Relaxed structures from a DFT study of K on In's site in InAl7N8 (Cm)

They can include metastable forms and reference structures, such as a clean host or a free molecule. Learned potentials proposed many of the starting structures, and made any amorphous part.

A periodic cell (Al28In3KN32, charge -2), relaxed in r2SCAN:
64
Lattice="-5.0701 6.3149 5.4776 5.0701 6.3149 -5.4776 -5.1002 6.3149 -5.4806" pbc="T T T"
Al -0.066 11.018 -8.217
N -0.747 9.442 -7.414
Al -2.63 9.463 -7.298
Al -2.506 12.629 -7.296
N -0.593 12.63 -7.284
Al -2.631 15.797 -7.299
N 1.845 6.315 -5.451
In 0.025 9.46 -5.497
N 2.111 9.481 -5.482
In -5.075 12.63 -5.491
N -2.968 12.63 -5.459
Al -0.242 6.315 -5.435
Al -5.154 9.443 -5.41
N -3.176 9.461 -5.445
Al -0.043 12.629 -5.444
Al -5.154 15.817 -5.41
N -3.176 15.799 -5.445
Al -2.497 7.894 -4.516
Al 2.542 7.875 -4.524
N -5.761 10.964 -4.486
Al -2.54 11.043 -4.519
N -0.665 11.137 -4.512
Al -2.54 14.217 -4.519
N -5.761 14.296 -4.486
N -0.622 7.845 -4.4
N -5.836 8.118 -4.382
N -5.836 17.141 -4.382
N -3.196 4.725 -2.714
Al -0.001 4.739 -2.684
N 1.893 4.757 -2.676
Al -5.135 7.927 -2.74
N -3.196 7.905 -2.714
Al -0.001 7.891 -2.684
N 1.894 7.872 -2.675
Al -5.102 11.024 -2.749
N -3.208 11.001 -2.728
Al -0.064 11.099 -2.74
Al -5.101 14.235 -2.749
N -3.208 14.259 -2.728
N -0.851 12.63 -2.168
N -0.729 6.315 -1.956
N -5.817 9.503 -1.937
N -5.618 12.63 -1.902
N -0.584 3.146 -1.804
Al -2.503 3.16 -1.829
Al -2.622 6.315 -1.827
Al -2.503 9.47 -1.829
N -0.585 9.484 -1.803
Al -7.531 12.63 -1.848
Al -2.634 12.629 -1.827
K -9.998 12.629 -0.071
N -3.159 6.315 0.031
In -5.045 9.485 -0.02
N -2.959 9.464 -0.004
N -7.615 12.63 -0.008
Al -2.535 4.73 0.954
N -5.735 7.807 0.965
Al -2.535 7.9 0.955
Al -7.567 11.05 0.961
Al -2.528 11.07 0.953
N -5.692 11.1 1.078
Al -5.133 7.845 2.738
N -3.19 4.761 2.762
N -3.19 7.869 2.762

A periodic cell (Al28In3KN32, atomic moments summing to 1.5 μB), relaxed in r2SCAN:
64
Lattice="-5.0701 6.3149 5.4776 5.0701 6.3149 -5.4776 -5.1002 6.3149 -5.4806" pbc="T T T"
Al -0.018 11.023 -8.17
N -0.736 9.453 -7.418
Al -2.617 9.464 -7.296
Al -2.513 12.629 -7.3
N -0.592 12.63 -7.297
Al -2.619 15.795 -7.296
N -2.763 6.315 -5.475
In 0.002 9.461 -5.486
N 2.098 9.487 -5.473
In -5.078 12.63 -5.487
N -2.972 12.629 -5.466
Al -0.032 12.629 -5.452
Al -0.118 6.315 -5.43
N 1.937 6.315 -5.449
Al -5.102 9.499 -5.445
N -3.165 9.465 -5.449
Al -5.103 15.762 -5.443
N -3.165 15.795 -5.449
Al -2.523 7.871 -4.528
Al 2.502 7.91 -4.506
N -5.757 10.958 -4.469
Al -2.551 11.042 -4.532
N -0.673 11.159 -4.489
Al -2.552 14.217 -4.533
N -5.757 14.3 -4.469
N -0.633 7.813 -4.43
N -5.821 8.181 -4.361
N -5.82 17.081 -4.362
Al 0.006 11.015 -2.771
N -3.18 4.72 -2.709
N 1.895 4.75 -2.685
Al -0.009 4.753 -2.701
Al -5.088 7.921 -2.692
N -3.18 7.91 -2.709
Al -0.01 7.876 -2.7
N 1.895 7.879 -2.685
Al -5.101 11.029 -2.731
N -3.195 11.013 -2.728
Al -5.101 14.23 -2.731
N -3.194 14.246 -2.728
N -0.829 12.63 -2.254
N -0.719 6.314 -1.95
N -5.807 9.49 -1.941
N -0.578 3.147 -1.804
Al -2.503 3.162 -1.823
Al -2.605 6.315 -1.827
Al -2.503 9.467 -1.822
N -0.578 9.482 -1.804
Al -7.549 12.63 -1.807
N -5.619 12.629 -1.845
Al -2.705 12.629 -1.848
K -0.074 12.632 -0.093
N -3.158 6.315 0.026
In -5.069 9.483 -0.008
N -2.972 9.458 0.004
Al -7.593 11.074 0.949
Al -2.532 4.742 0.952
N -5.743 7.785 0.988
Al -2.532 7.887 0.952
Al -2.566 11.035 0.972
N -5.704 11.132 1.047
Al -5.064 7.93 2.706
N -3.168 4.76 2.765
N -3.167 7.87 2.765

A periodic cell (Al28In3KN32, charge +2, atomic moments summing to 1.5 μB), relaxed in r2SCAN:
64
Lattice="-5.0701 6.3149 5.4776 5.0701 6.3149 -5.4776 -5.1002 6.3149 -5.4806" pbc="T T T"
Al -0.001 11.036 -8.13
N -0.745 9.472 -7.442
Al -2.626 9.477 -7.307
Al -2.523 12.63 -7.302
N -0.594 12.629 -7.294
Al -2.627 15.783 -7.308
N -2.746 6.316 -5.464
N 1.969 6.315 -5.454
Al -5.089 9.528 -5.475
N -3.164 9.47 -5.453
In -0.008 9.474 -5.496
N 2.091 9.475 -5.471
In -5.083 12.63 -5.489
N -2.977 12.63 -5.47
Al -5.088 15.731 -5.476
N -3.164 15.791 -5.453
Al -0.023 6.315 -5.45
Al -0.032 12.629 -5.434
N -0.646 7.781 -4.467
Al -2.516 7.948 -4.488
Al 2.471 7.911 -4.504
N -5.767 10.944 -4.472
Al -2.554 11.059 -4.523
N -0.676 11.157 -4.474
Al -2.555 14.201 -4.522
N -5.766 14.316 -4.472
N -5.817 8.187 -4.355
N -5.819 17.069 -4.354
Al 0.007 11.013 -2.761
N -3.178 4.718 -2.708
Al -0.022 4.763 -2.709
N 1.881 4.755 -2.7
Al -5.07 7.906 -2.654
N -3.178 7.912 -2.707
Al -0.022 7.866 -2.709
N 1.881 7.874 -2.7
Al -5.105 11.021 -2.737
N -3.206 11.02 -2.722
Al -5.105 14.239 -2.736
N -3.206 14.24 -2.722
N -0.804 12.631 -2.197
N -0.726 6.315 -1.955
N -5.816 9.471 -1.967
Al -7.542 12.63 -1.888
Al -2.689 12.63 -1.86
Al -2.506 3.147 -1.818
N -0.582 3.153 -1.812
Al -2.601 6.315 -1.816
Al -2.506 9.483 -1.818
N -0.582 9.477 -1.812
N -5.633 12.629 -1.825
N -3.16 6.315 0.028
In -5.079 9.47 -0.02
N -2.979 9.47 0.007
K 0.001 12.625 -0.031
Al -2.543 4.739 0.943
Al -2.544 7.892 0.944
N -5.747 7.787 1.003
Al -7.586 10.998 0.989
Al -2.601 11.034 0.974
N -5.715 11.164 1.01
Al -5.063 7.933 2.717
N -3.17 4.757 2.769
N -3.17 7.874 2.769

A periodic cell (Al28In3KN32, charge +2, atomic moments summing to 2.9 μB), relaxed in r2SCAN:
64
Lattice="-5.0701 6.3149 5.4776 5.0701 6.3149 -5.4776 -5.1002 6.3149 -5.4806" pbc="T T T"
Al -0.001 11.04 -8.131
N -0.746 9.474 -7.445
Al -2.628 9.477 -7.307
Al -2.523 12.63 -7.3
N -0.594 12.629 -7.291
Al -2.628 15.783 -7.307
N -2.742 6.315 -5.463
N 1.967 6.315 -5.455
Al -5.091 9.527 -5.473
N -3.165 9.469 -5.452
In -0.008 9.474 -5.498
N 2.092 9.474 -5.47
In -5.083 12.629 -5.49
N -2.977 12.63 -5.469
Al -5.091 15.733 -5.473
N -3.165 15.791 -5.452
Al -0.024 6.315 -5.449
Al -0.032 12.63 -5.434
N -0.645 7.782 -4.468
Al -2.515 7.948 -4.488
Al 2.47 7.909 -4.503
N -5.767 10.944 -4.473
Al -2.554 11.058 -4.522
N -0.677 11.156 -4.476
Al -2.554 14.201 -4.522
N -5.767 14.315 -4.473
N -5.82 8.182 -4.353
N -5.82 17.077 -4.353
Al 0.006 11.013 -2.762
N -3.178 4.718 -2.707
Al -0.022 4.763 -2.709
N 1.88 4.755 -2.698
Al -5.071 7.904 -2.654
N -3.178 7.911 -2.707
Al -0.021 7.867 -2.709
N 1.88 7.874 -2.698
Al -5.104 11.02 -2.738
N -3.206 11.019 -2.721
Al -5.105 14.239 -2.738
N -3.206 14.241 -2.721
N -0.806 12.63 -2.2
N -0.726 6.315 -1.956
N -5.816 9.47 -1.968
Al -7.539 12.63 -1.888
Al -2.69 12.63 -1.86
Al -2.506 3.147 -1.817
N -0.582 3.152 -1.812
Al -2.601 6.315 -1.816
Al -2.506 9.482 -1.817
N -0.582 9.478 -1.812
N -5.632 12.63 -1.826
N -3.16 6.315 0.028
In -5.078 9.471 -0.02
N -2.978 9.471 0.007
Al -2.543 4.739 0.944
Al -2.543 7.891 0.944
N -5.747 7.788 1.002
Al -7.585 10.997 0.99
Al -2.601 11.036 0.974
N -5.715 11.163 1.01
Al -5.064 7.932 2.715
N -3.17 4.757 2.77
N -3.17 7.873 2.77
K -5.06 6.315 5.436

A periodic cell (Al28In3KN32, charge -1, atomic moments summing to 0.7 μB), relaxed in r2SCAN:
64
Lattice="-5.0701 6.3149 5.4776 5.0701 6.3149 -5.4776 -5.1002 6.3149 -5.4806" pbc="T T T"
Al -0.047 11.04 -8.223
N -0.742 9.462 -7.421
Al -2.621 9.478 -7.289
Al -2.5 12.634 -7.295
N -0.588 12.637 -7.277
Al -2.613 15.784 -7.289
N -2.662 6.316 -5.474
In 0.016 9.463 -5.498
N 2.106 9.483 -5.472
In -5.071 12.639 -5.484
N -2.963 12.633 -5.457
Al -0.205 6.318 -5.418
N 1.892 6.324 -5.449
Al -5.14 9.45 -5.389
N -3.173 9.468 -5.44
Al -0.033 12.633 -5.448
Al -5.134 15.823 -5.402
N -3.167 15.795 -5.444
Al -2.528 7.884 -4.509
Al 2.562 7.894 -4.507
N -5.755 10.971 -4.478
Al -2.554 11.043 -4.522
N -0.672 11.157 -4.483
Al -2.55 14.225 -4.526
N -5.755 14.31 -4.476
N -0.641 7.838 -4.409
N -5.808 8.095 -4.392
N -5.785 17.194 -4.41
Al -0.001 11.01 -2.762
N -3.186 4.721 -2.7
Al 0.002 4.753 -2.687
N 1.902 4.761 -2.683
Al -5.123 7.918 -2.745
N -3.191 7.91 -2.698
Al -0.003 7.882 -2.689
N 1.893 7.873 -2.679
Al -5.111 11.016 -2.741
N -3.209 11.011 -2.722
Al -5.109 14.247 -2.741
N -3.207 14.255 -2.725
N -0.862 12.626 -2.27
N -0.724 6.316 -1.948
N -5.805 9.492 -1.926
N -5.612 12.632 -1.868
N -0.577 3.145 -1.79
Al -2.503 3.166 -1.819
Al -2.616 6.315 -1.821
Al -2.504 9.468 -1.82
N -0.581 9.485 -1.8
Al -7.53 12.629 -1.823
Al -2.744 12.633 -1.829
N -3.156 6.317 0.04
In -5.042 9.496 -0.009
N -2.948 9.471 0.01
Al -2.523 4.734 0.953
N -5.738 7.798 0.99
Al -2.523 7.898 0.953
Al -7.6 11.062 0.965
Al -2.495 11.07 0.963
N -5.711 11.116 1.075
Al -5.074 7.937 2.709
N -3.172 4.757 2.771
N -3.175 7.873 2.772
K -5.007 6.35 5.253

A periodic cell (Al28In3KN32, charge +1, atomic moments summing to 2.2 μB), relaxed in r2SCAN:
64
Lattice="-5.0701 6.3149 5.4776 5.0701 6.3149 -5.4776 -5.1002 6.3149 -5.4806" pbc="T T T"
Al -0.001 11.037 -8.151
N -0.741 9.47 -7.443
Al -2.623 9.472 -7.303
Al -2.515 12.63 -7.295
N -0.588 12.63 -7.292
Al -2.623 15.788 -7.303
N -2.773 6.315 -5.474
N 1.918 6.315 -5.455
Al -5.085 9.503 -5.462
In -0.001 9.471 -5.496
N 2.1 9.478 -5.476
In -5.073 12.63 -5.484
N -2.966 12.63 -5.462
Al -5.086 15.757 -5.462
Al -0.109 6.315 -5.44
N -3.156 9.468 -5.448
Al -0.026 12.63 -5.437
N -3.156 15.792 -5.448
Al -2.519 7.886 -4.522
Al 2.468 7.903 -4.509
N -5.76 10.938 -4.479
Al -2.547 11.049 -4.52
N -0.669 11.16 -4.474
Al -2.548 14.21 -4.519
N -5.76 14.321 -4.479
N -0.635 7.812 -4.439
N -5.83 8.169 -4.361
N -5.83 17.09 -4.36
Al 0.011 11.023 -2.757
N -3.173 4.719 -2.712
Al -0.012 4.756 -2.702
N 1.89 4.757 -2.692
Al -5.071 7.908 -2.674
N -3.173 7.911 -2.712
Al -0.012 7.874 -2.702
N 1.89 7.873 -2.692
Al -5.106 11.024 -2.74
N -3.207 11.015 -2.722
Al -5.106 14.235 -2.74
N -3.207 14.245 -2.722
N -0.823 12.63 -2.196
N -0.718 6.315 -1.951
N -5.812 9.474 -1.966
N -5.63 12.63 -1.853
Al -2.712 12.63 -1.854
N -0.576 3.144 -1.807
Al -2.502 3.153 -1.826
Al -2.598 6.315 -1.824
Al -2.502 9.477 -1.825
N -0.576 9.486 -1.807
Al -7.554 12.63 -1.826
K -0.032 12.629 -0.054
N -3.153 6.315 0.026
In -5.072 9.473 -0.018
N -2.971 9.467 0.002
Al -2.536 4.737 0.946
Al -2.536 7.892 0.946
N -5.74 7.784 1.003
Al -2.603 11.041 0.969
Al -7.589 11.059 0.956
N -5.705 11.132 1.038
Al -5.059 7.921 2.721
N -3.165 4.757 2.765
N -3.165 7.874 2.765

A periodic cell (Al28In3KN32, charge +2, atomic moments summing to 1.5 μB), relaxed in r2SCAN:
64
Lattice="-5.0701 6.3149 5.4776 5.0701 6.3149 -5.4776 -5.1002 6.3149 -5.4806" pbc="T T T"
Al 0.003 11.059 -8.135
N -0.731 9.484 -7.452
Al -2.585 9.514 -7.267
Al -2.52 12.638 -7.289
N -0.593 12.636 -7.251
Al -2.625 15.763 -7.303
In 0.04 9.339 -5.524
N 2.132 9.439 -5.452
In -5.09 12.573 -5.47
N -2.983 12.605 -5.456
Al -5.078 15.725 -5.467
N -2.79 6.287 -5.448
Al -0.001 6.267 -5.435
Al -5.114 9.431 -5.372
N -3.171 9.45 -5.447
Al -0.018 12.505 -5.439
N -3.136 15.754 -5.431
N -0.672 11.015 -4.574
N -0.679 7.708 -4.456
Al -2.576 7.912 -4.481
Al 2.625 7.866 -4.511
Al -2.548 11.007 -4.541
Al -2.643 14.155 -4.474
N -5.753 14.297 -4.489
N -5.71 7.977 -4.44
N -5.761 10.918 -4.418
N -5.8 17.077 -4.355
Al -0.002 11.033 -2.885
N -3.174 4.727 -2.683
Al -0.011 4.799 -2.673
N 1.89 4.764 -2.694
Al -5.091 7.879 -2.739
N -3.176 7.917 -2.678
Al -0.015 7.88 -2.716
N 1.893 7.87 -2.715
Al -5.095 10.99 -2.697
N -3.187 11.014 -2.719
Al -5.142 14.24 -2.736
N -3.263 14.276 -2.703
N -0.823 12.857 -2.649
N -0.725 6.345 -1.934
N -5.805 9.427 -1.893
Al -7.528 12.613 -1.854
Al -2.718 12.665 -1.93
Al -2.503 3.161 -1.797
N -0.576 3.225 -1.757
Al -2.602 6.329 -1.802
Al -2.516 9.474 -1.806
N -0.582 9.543 -1.811
N -5.63 12.611 -1.806
K -0.074 12.438 -0.362
In -5.099 9.393 0.037
N -3.011 9.428 0.044
N -3.074 12.596 -0.018
N -3.162 6.293 0.056
Al -2.525 4.703 0.965
Al -2.517 7.862 0.959
Al -7.599 10.994 1.013
Al -2.583 11.024 0.983
N -5.713 11.094 1.043
N -5.838 7.448 1.341
N -3.183 4.759 2.783
N -3.096 7.896 2.802
Al -4.923 8.099 2.855

A periodic cell (Al56In7KN64, charge -2), relaxed in r2SCAN:
128
Lattice="-10.1702 -6.3149 -0.003 10.1702 -6.3149 0.003 0.0301 -6.3149 10.9582" pbc="T T T"
N 1.921 -9.478 0.036
Al -5.323 -6.315 0.043
N -3.221 -6.315 0.031
N 2.106 -6.315 0.01
Al 5.06 -6.314 0.047
N 6.989 -6.315 0.029
N 1.921 -3.153 0.035
Al -0.061 -9.489 0.071
Al -0.061 -3.142 0.071
Al -2.507 -11.054 0.956
Al 2.604 -11.049 0.967
N -0.684 -7.981 1.014
Al -7.567 -7.897 0.965
Al -2.572 -7.884 0.951
Al 2.532 -7.897 0.957
Al 7.663 -7.891 0.959
N 4.408 -7.776 1.021
N 4.408 -4.854 1.021
Al -2.572 -4.746 0.95
Al 2.532 -4.732 0.957
N -0.684 -4.649 1.014
N -0.722 -10.824 1.099
N -5.687 -7.853 1.069
N -5.687 -4.777 1.069
N -0.723 -1.807 1.099
Al -0.027 -11.028 2.741
Al -0.027 -1.602 2.741
N -3.201 -11.073 2.777
Al 5.104 -11.057 2.789
N 1.911 -11.037 2.77
N -8.26 -7.908 2.768
Al -5.066 -7.887 2.787
N -3.161 -7.878 2.79
Al -0.029 -7.916 2.752
N 1.895 -7.914 2.769
Al 5.068 -7.875 2.761
N 6.97 -7.871 2.78
N -3.161 -4.752 2.789
Al 5.068 -4.754 2.761
Al -0.029 -4.714 2.752
N 1.895 -4.716 2.769
N -5.786 -6.315 3.53
N 4.36 -6.315 3.527
N -0.703 -9.466 3.552
N -0.703 -3.164 3.552
Al -2.494 -12.629 3.651
N -0.574 -12.63 3.685
Al 2.488 -12.63 3.651
Al -7.579 -9.468 3.651
N -5.659 -9.477 3.683
Al -2.584 -9.484 3.655
Al 2.591 -9.477 3.654
N 4.512 -9.466 3.685
Al 7.586 -9.46 3.658
Al -2.48 -6.315 3.666
N -0.567 -6.315 3.667
Al 2.474 -6.315 3.654
In 0.032 -15.768 5.481
N -2.958 -12.629 5.49
Al -0.015 -12.629 5.519
N 1.941 -12.629 5.511
N -8.03 -9.468 5.487
Al -5.096 -9.474 5.521
N -3.148 -9.472 5.509
In 0.033 -9.492 5.481
N 2.141 -9.476 5.49
Al 5.075 -9.469 5.523
N 7.022 -9.471 5.512
In -5.061 -6.315 5.486
N -2.95 -6.315 5.499
Al -0.02 -6.315 5.516
N 1.938 -6.315 5.509
In 5.102 -6.315 5.477
Al -2.524 -14.207 6.436
Al 2.556 -14.208 6.443
Al -2.524 -11.051 6.436
Al 2.556 -11.051 6.443
Al -7.615 -11.049 6.44
Al -2.513 -7.894 6.447
Al 2.555 -7.895 6.443
N -0.648 -14.089 6.503
N -0.649 -11.17 6.503
Al 7.657 -11.05 6.45
N -5.735 -10.937 6.489
N 4.432 -10.939 6.497
N -5.739 -8.004 6.495
N 4.435 -8.007 6.492
N -0.638 -7.806 6.457
N -0.638 -4.824 6.457
N -3.156 -14.234 8.236
Al -0.011 -14.192 8.248
N 1.91 -14.19 8.249
Al 5.074 -14.233 8.243
N -8.263 -11.076 8.241
Al -0.011 -11.068 8.248
N 1.91 -11.069 8.249
Al -5.064 -11.024 8.222
N -3.156 -11.026 8.237
Al 5.075 -11.027 8.243
N 6.97 -11.018 8.239
N -3.2 -7.927 8.235
N 1.908 -7.868 8.244
Al 5.107 -7.92 8.225
Al -0.032 -7.848 8.225
Al -0.032 -4.782 8.225
N -0.809 -6.315 8.801
N -0.721 -12.63 9.003
N -5.803 -9.481 9
N 4.368 -9.464 9.002
Al -2.484 -15.797 9.135
N -0.564 -15.787 9.142
Al 2.477 -15.799 9.144
Al -7.507 -12.63 9.115
N -5.59 -12.629 9.061
Al 2.595 -12.629 9.141
N 4.51 -12.629 9.147
Al 7.587 -12.63 9.127
Al -2.484 -9.463 9.135
N -0.565 -9.472 9.143
Al 2.477 -9.46 9.144
Al -2.625 -12.63 9.156
In 5.129 -15.763 10.947
K -9.953 -12.631 10.891
In 5.129 -9.496 10.947
N -2.948 -15.785 10.955
N -7.572 -12.63 10.954
In 0.025 -12.63 10.95
N -2.948 -9.475 10.955

A periodic cell (Al56In7KN64, charge -1, atomic moments summing to 0.8 μB), relaxed in r2SCAN:
128
Lattice="-10.1702 -6.3149 -0.003 10.1702 -6.3149 0.003 0.0301 -6.3149 10.9582" pbc="T T T"
N -2.974 -9.471 -0.002
N 1.926 -9.471 0.037
N -7.738 -6.316 0.006
N -3.204 -6.315 0.03
N 2.119 -6.315 0.011
Al 5.067 -6.315 0.048
N 7.021 -6.314 0.014
N 1.929 -3.16 0.035
Al -0.042 -9.486 0.083
Al -5.256 -6.316 0.051
Al -0.039 -3.143 0.08
Al 2.577 -11.061 0.967
Al -2.495 -11.045 0.962
N -0.674 -7.979 1.012
Al -7.596 -7.885 0.963
Al -2.558 -7.887 0.952
Al 2.544 -7.895 0.96
Al 7.678 -7.898 0.964
N 4.422 -7.775 1.02
N 4.422 -4.855 1.021
Al -2.56 -4.744 0.952
Al 2.544 -4.735 0.961
N -0.675 -4.645 1.015
N -0.696 -10.849 1.086
N -5.706 -7.834 1.057
N -5.705 -4.796 1.057
N -0.691 -1.779 1.084
Al -0.014 -11.035 2.74
Al -0.012 -1.591 2.74
N -3.191 -11.074 2.772
Al 5.097 -11.061 2.781
N 1.915 -11.034 2.779
N -8.254 -7.91 2.777
Al -5.073 -7.883 2.778
N -3.163 -7.882 2.781
Al -0.019 -7.918 2.75
N 1.902 -7.914 2.769
Al 5.076 -7.874 2.762
N 6.98 -7.868 2.772
N -3.163 -4.75 2.782
Al 5.076 -4.755 2.762
Al -0.018 -4.715 2.753
N 1.903 -4.718 2.771
N -5.785 -6.315 3.53
N 4.368 -6.315 3.529
N -0.702 -3.163 3.543
Al -2.483 -12.629 3.65
N -0.701 -9.464 3.551
N -0.566 -12.628 3.687
Al 2.491 -12.629 3.655
Al -7.576 -9.468 3.653
N -5.656 -9.478 3.678
Al -2.584 -9.484 3.652
Al 2.594 -9.476 3.656
N 4.515 -9.466 3.681
Al 7.584 -9.459 3.652
Al -2.486 -6.316 3.657
N -0.568 -6.317 3.664
Al 2.482 -6.316 3.652
In 0.03 -15.769 5.472
In -5.059 -12.63 5.473
N -2.951 -12.63 5.488
Al -0.009 -12.63 5.52
N 1.944 -12.63 5.517
In 5.102 -12.63 5.486
N -8.033 -9.474 5.493
Al -5.096 -9.478 5.516
N -3.146 -9.478 5.508
In 0.031 -9.491 5.478
N 2.138 -9.47 5.496
Al 5.074 -9.467 5.519
N 7.024 -9.467 5.507
N -2.954 -6.315 5.493
Al -0.012 -6.315 5.502
N 1.939 -6.315 5.511
Al -2.52 -14.205 6.435
Al 2.558 -14.209 6.444
Al -7.603 -11.052 6.438
Al -2.52 -11.055 6.437
Al 2.557 -11.05 6.444
Al 7.638 -11.044 6.431
Al -2.532 -7.9 6.429
Al 2.567 -7.893 6.44
N -0.642 -14.094 6.506
N -0.643 -11.167 6.507
N -5.729 -10.941 6.493
N 4.433 -10.936 6.494
N -5.737 -8.009 6.491
N 4.441 -8.004 6.496
N -0.651 -7.791 6.469
N -0.651 -4.838 6.467
Al 0.016 -17.329 8.189
N -3.153 -14.233 8.238
Al -0.001 -14.186 8.25
Al 5.068 -14.239 8.237
N -8.256 -11.075 8.247
Al -0.002 -11.075 8.25
Al -5.062 -11.029 8.229
N -3.154 -11.027 8.24
Al 5.068 -11.021 8.236
N 6.973 -11.016 8.229
N -3.198 -7.927 8.227
Al 0.017 -7.93 8.191
N 1.915 -7.87 8.249
Al 5.108 -7.916 8.231
N 1.917 -14.192 8.253
N 1.917 -11.068 8.252
N -0.83 -6.315 8.679
N -0.712 -12.631 9.009
N -5.792 -9.482 9.004
N 4.379 -9.463 9.005
Al -2.485 -15.791 9.138
N -0.56 -15.792 9.149
Al -7.509 -12.63 9.142
N -5.598 -12.63 9.089
Al 2.602 -12.63 9.143
N 4.526 -12.63 9.146
Al 7.487 -12.629 9.109
Al -2.484 -9.468 9.136
N -0.56 -9.469 9.147
Al 2.492 -15.792 9.153
Al -2.612 -12.631 9.152
Al 2.493 -9.469 9.151
K 0.087 -6.312 10.74
In 5.13 -15.772 10.957
In 0.04 -12.628 10.955
N -2.94 -9.473 10.956
In 5.127 -9.486 10.956

A periodic cell (Al28In3KN32, charge -2), relaxed in HSE06:
64
Lattice="-5.0701 6.3149 5.4776 5.0701 6.3149 -5.4776 -5.1002 6.3149 -5.4806" pbc="T T T"
Al -0.067 11.012 -8.213
N -0.748 9.437 -7.407
Al -2.633 9.46 -7.296
Al -2.508 12.631 -7.297
N -0.595 12.629 -7.288
Al -2.632 15.799 -7.295
N 1.862 6.315 -5.452
In 0.024 9.46 -5.495
N 2.104 9.486 -5.483
In -5.076 12.63 -5.491
N -2.975 12.629 -5.461
Al -0.231 6.314 -5.43
Al -5.159 9.45 -5.409
N -3.18 9.459 -5.443
Al -0.046 12.631 -5.448
Al -5.159 15.809 -5.409
N -3.18 15.801 -5.443
Al -2.496 7.896 -4.514
Al 2.54 7.881 -4.525
N -5.761 10.971 -4.484
Al -2.542 11.043 -4.522
N -0.666 11.136 -4.519
Al -2.542 14.216 -4.523
N -5.762 14.288 -4.484
N -0.621 7.846 -4.404
N -5.836 8.123 -4.379
N -5.836 17.136 -4.379
N -3.196 4.723 -2.713
Al 0 4.74 -2.686
N 1.896 4.756 -2.674
Al -5.138 7.932 -2.735
N -3.196 7.907 -2.714
Al -0.001 7.889 -2.686
N 1.895 7.875 -2.674
Al -5.1 11.026 -2.747
N -3.206 11.001 -2.731
Al -0.064 11.097 -2.747
Al -5.101 14.234 -2.748
N -3.206 14.259 -2.731
N -0.845 12.63 -2.171
N -0.726 6.314 -1.951
N -5.817 9.508 -1.929
N -5.618 12.63 -1.894
N -0.584 3.147 -1.805
Al -2.502 3.159 -1.828
Al -2.622 6.315 -1.831
Al -2.501 9.471 -1.829
N -0.583 9.483 -1.805
Al -7.53 12.629 -1.848
Al -2.631 12.63 -1.831
K -9.994 12.63 -0.066
N -3.161 6.314 0.025
In -5.046 9.484 -0.017
N -2.966 9.459 -0.007
N -7.605 12.63 -0.006
Al -2.537 4.733 0.954
N -5.737 7.81 0.959
Al -2.538 7.897 0.953
Al -7.566 11.049 0.964
Al -2.531 11.063 0.953
N -5.691 11.098 1.075
Al -5.134 7.848 2.731
N -3.188 4.762 2.762
N -3.188 7.867 2.762

A periodic cell (Al28In3KN32, charge -1, net moment 1 μB), relaxed in HSE06:
64
Lattice="-5.0701 6.3149 5.4776 5.0701 6.3149 -5.4776 -5.1002 6.3149 -5.4806" pbc="T T T"
Al -0.053 11.031 -8.217
N -0.737 9.455 -7.403
Al -2.618 9.475 -7.284
Al -2.505 12.63 -7.291
N -0.591 12.63 -7.274
Al -2.618 15.784 -7.284
N -2.613 6.315 -5.475
In 0.022 9.461 -5.488
N 2.106 9.482 -5.468
In -5.074 12.63 -5.482
N -2.973 12.629 -5.454
Al -0.232 6.315 -5.415
N 1.885 6.315 -5.449
Al -5.142 9.447 -5.395
N -3.171 9.466 -5.437
Al -0.034 12.63 -5.447
Al -5.141 15.812 -5.395
N -3.171 15.794 -5.437
Al -2.515 7.889 -4.507
Al 2.56 7.883 -4.512
N -5.755 10.966 -4.476
Al -2.552 11.041 -4.523
N -0.67 11.15 -4.487
Al -2.552 14.218 -4.523
N -5.754 14.293 -4.476
N -0.63 7.845 -4.402
N -5.802 8.087 -4.396
N -5.802 17.172 -4.396
Al -0.008 11.007 -2.767
N -3.187 4.72 -2.701
Al 0.002 4.752 -2.683
N 1.9 4.756 -2.676
Al -5.123 7.914 -2.739
N -3.187 7.91 -2.701
Al 0.002 7.878 -2.683
N 1.9 7.873 -2.676
Al -5.109 11.014 -2.739
N -3.206 11.005 -2.723
Al -5.109 14.246 -2.739
N -3.206 14.254 -2.723
N -0.868 12.629 -2.265
N -0.723 6.315 -1.94
N -5.807 9.489 -1.925
N -5.607 12.63 -1.873
N -0.58 3.146 -1.794
Al -2.504 3.165 -1.816
Al -2.617 6.315 -1.822
Al -2.504 9.464 -1.816
N -0.58 9.484 -1.793
Al -7.519 12.63 -1.829
Al -2.753 12.63 -1.825
N -3.156 6.315 0.039
In -5.048 9.483 -0.011
N -2.964 9.462 0.009
Al -2.525 4.734 0.956
N -5.74 7.794 0.991
Al -2.525 7.896 0.956
Al -7.585 11.056 0.971
Al -2.51 11.062 0.966
N -5.7 11.099 1.076
Al -5.078 7.937 2.711
N -3.176 4.758 2.775
N -3.176 7.871 2.775
K -4.973 6.315 5.261
